Relaxed structures: KAgGeF6

In KAgGeF6, one Ge atom in 4 was replaced by Al, In or Sb. All runs used one cell of 36 atoms, in which the atoms and the lattice relaxed.

Al substituting for Ge in KAgGeF6 (F-43m), 1 in 4, spin-polarized, relaxed in PBE (GPAW):
{"group": "P-43m", "cell": {"a": 8.457}, "sites": [["Ag", "1a", 0, 0, 0], ["Ag", "3c", 0, 0.5, 0.5], ["Al", "1b", 0.5, 0.5, 0.5], ["F", "6f", 0, 0, 0.283], ["F", "6g", 0.2796, 0.5, 0.5], ["F", "12h", 0, 0.217, 0.5], ["Ge", "3d", 0, 0, 0.5], ["K", "4e", 0.2628, 0.2628, 0.2628]]}

In substituting for Ge in KAgGeF6 (F-43m), 1 in 4, spin-polarized, relaxed in PBE (GPAW):
{"group": "P-43m", "cell": {"a": 8.596}, "sites": [["Ag", "1a", 0, 0, 0], ["Ag", "3c", 0, 0.5, 0.5], ["F", "6f", 0, 0, 0.2856], ["F", "6g", 0.2562, 0.5, 0.5], ["F", "12h", 0, 0.2137, 0.5], ["Ge", "3d", 0, 0, 0.5], ["In", "1b", 0.5, 0.5, 0.5], ["K", "4e", 0.2487, 0.2487, 0.2487]]}

Sb substituting for Ge in KAgGeF6 (F-43m), 1 in 4, spin-polarized, relaxed in PBE (GPAW):
{"group": "P-43m", "cell": {"a": 8.692}, "sites": [["Ag", "1a", 0, 0, 0], ["Ag", "3c", 0, 0.5, 0.5], ["F", "6f", 0, 0, 0.2863], ["F", "6g", 0.2636, 0.5, 0.5], ["F", "12h", 0, 0.2112, 0.5], ["Ge", "3d", 0, 0, 0.5], ["K", "4e", 0.2383, 0.2383, 0.2383], ["Sb", "1b", 0.5, 0.5, 0.5]]}
